Relaxed crystal structures

FeInO3 (Pnma), relaxed in r2SCAN+U:
{"group": "Pnma", "cell": {"a": 5.408, "b": 7.745, "c": 5.181}, "sites": [["In", "4c", 0.0618, 0.25, 0.5231], ["Fe", "4a", 0, 0, 0], ["O", "4c", 0.4368, 0.25, 0.3687], ["O", "8d", 0.1954, 0.5704, 0.3078]]}

CoFeO3 (Pnma), relaxed in r2SCAN+U:
{"group": "Pnma", "cell": {"a": 5.075, "b": 7.26, "c": 4.838}, "sites": [["Fe", "4c", 0.07, 0.25, 0.5282], ["Co", "4a", 0, 0, 0], ["O", "4c", 0.4339, 0.25, 0.3563], ["O", "8d", 0.1928, 0.5762, 0.312]]}
